Relaxed structures: I-42d CuAlTe2(001) on F-43m CdS(100)

1 cell of CuAlTe2(001) on 2 of CdS(100), with [100] along [001]; the film is strained by −2.6% and −2.6% in the plane and +3.3% along its normal. The learned potential PET-MAD placed the film on the substrate, for up to three pairs of terminations. DFT then relaxed up to 6 Å on each side of the interface, with the rest of the substrate held and the rest of the film rigid, and the same atoms of each slab alone.

The interface (7 Al, 16 Cd, 7 Cu, 16 S and 14 Te atoms), relaxed in r2SCAN+rVV10:
60
Lattice="4.1451 4.1451 0 -4.1451 4.1451 0 0 0 60.48" pbc="T T F"
S 1.972 4.136 7.458
Cd 2.097 2.537 9.217
Cd 2.101 5.748 9.205
S 0.008 2.068 10.62
S 0.016 6.221 10.617
Cd -4.126 4.144 12.094
Cd -0.021 4.146 12.088
S -2.072 4.145 13.547
S 2.072 4.145 13.547
Cd -2.072 2.072 15.012
Cd 2.073 2.073 15.012
S 0 2.072 16.477
S 0 6.218 16.477
Cd 0 0 17.943
Cd 0 4.145 17.943
S -2.072 4.145 19.409
S 2.072 4.145 19.409
Cd -2.072 2.072 20.874
Cd 2.072 2.072 20.874
S 0 2.072 22.34
S 0 6.218 22.34
Cd 0 0 23.805
Cd 0 4.145 23.805
S -2.072 4.145 25.271
S 2.072 4.145 25.271
Cd 2.074 2.085 26.734
Cd 2.075 6.207 26.719
S -0.009 2.084 28.182
S 0.011 6.21 28.181
Cd -4.046 4.143 29.628
Cd -0.104 4.144 29.666
S -2.09 4.185 31.301
Te 2.087 4.195 31.341
Cu -2.067 2.325 32.621
Al -2.075 6.047 32.626
Te -0.05 1.982 34.165
Te 0.033 6.223 34.165
Al 0.03 4.102 35.7
Cu 0.001 8.247 35.702
Te -2.103 4.138 37.235
Te 2.131 4.058 37.238
Cu -2.057 6.17 38.783
Al 2.088 6.171 38.779
Te 0.053 2.075 40.328
Te -0.024 6.13 40.325
Cu 0.014 4.104 41.871
Al 0.014 8.247 41.869
Te -2.014 4.058 43.416
Te 2.042 4.138 43.413
Al -2.058 6.171 44.957
Cu 2.088 6.17 44.961
Te -0.024 1.985 46.503
Te 0.053 6.22 46.506
Al 0.028 4.077 48.035
Cu 0.006 8.264 48.075
Te 2.108 4.074 49.623
Te -2.063 4.257 49.589
Al 1.431 6.24 50.902
Cu -1.201 6.189 51.044
Te 0.236 6.447 53.03

The strained slab of I-42d CuAlTe2(001) alone (7 Al, 7 Cu and 14 Te atoms), relaxed in r2SCAN+rVV10:
28
Lattice="4.1451 4.1451 0 -4.1451 4.1451 0 0 0 35.84" pbc="T T F"
Te 2.427 3.912 6.764
Cu 2.07 5.339 8.755
Al 2.148 2.689 8.865
Te -0.015 1.999 10.158
Te 0.146 6.169 10.213
Cu 0.034 8.251 11.718
Al -0.001 4.069 11.761
Te -2.1 4.139 13.282
Te 2.134 4.059 13.284
Cu -2.055 6.171 14.829
Al 2.09 6.173 14.826
Te 0.056 2.076 16.375
Te -0.022 6.132 16.372
Cu 0.017 4.106 17.917
Al 0.017 8.248 17.916
Te -2.011 4.059 19.462
Te 2.045 4.139 19.46
Al -2.055 6.173 21.004
Cu 2.09 6.171 21.007
Te -0.022 1.987 22.549
Te 0.056 6.221 22.553
Al 0.03 4.078 24.082
Cu 0.009 8.266 24.122
Te -2.061 4.258 25.636
Te 2.111 4.075 25.67
Al 1.434 6.241 26.948
Cu -1.198 6.19 27.091
Te 0.239 6.448 29.076

The interface (7 Al, 16 Cd, 7 Cu, 16 S and 14 Te atoms), relaxed in r2SCAN+rVV10:
60
Lattice="4.1451 4.1451 0 -4.1451 4.1451 0 0 0 60.48" pbc="T T F"
Cd 0.002 8.282 7.432
S -1.817 4.143 7.633
S 1.823 4.144 7.637
Cd -2.072 2.071 9.126
Cd -2.072 6.214 9.124
S 0.001 2.061 10.609
S 0 6.23 10.609
Cd 0 0 12.059
Cd 0 4.145 12.059
S -2.072 4.145 13.524
S 2.072 4.145 13.524
Cd -2.072 2.072 14.99
Cd 2.073 2.073 14.99
S 0 2.072 16.455
S 0 6.218 16.455
Cd 0 0 17.921
Cd 0 4.145 17.921
S -2.072 4.145 19.386
S 2.072 4.145 19.386
Cd -2.072 2.072 20.852
Cd 2.072 2.072 20.852
S 0 2.072 22.317
S 0 6.218 22.317
Cd 0 0 23.783
Cd 0 4.145 23.783
S 2.061 4.154 25.225
S -2.065 4.155 25.253
Cd 2.028 2.111 26.708
Cd 2.018 6.199 26.706
S -0.034 1.866 28.188
S -0.03 6.46 28.198
Cd -0.288 4.161 28.762
Te -2.699 4.237 30.72
Cu -2.258 5.651 32.731
Al -2.29 3.027 32.843
Te -0.14 2.35 34.149
Te -0.291 6.433 34.166
Cu -0.327 4.383 35.697
Al 3.786 4.402 35.713
Te -2.368 4.374 37.248
Te 1.688 4.454 37.245
Al 1.733 2.343 38.789
Cu 1.734 6.486 38.792
Te -0.379 2.301 40.335
Te -0.301 6.536 40.338
Al -0.34 4.418 41.879
Cu 3.805 4.42 41.88
Te 1.777 4.374 43.425
Te -2.457 4.454 43.423
Cu 1.734 2.341 44.97
Al 1.733 6.488 44.967
Te -0.301 2.391 46.516
Te -0.379 6.447 46.513
Al 3.818 4.393 48.045
Cu -0.348 4.436 48.085
Te -2.391 4.39 49.633
Te 1.728 4.573 49.599
Al 1.077 2.411 50.911
Cu -1.555 2.36 51.054
Te -0.118 2.618 53.04
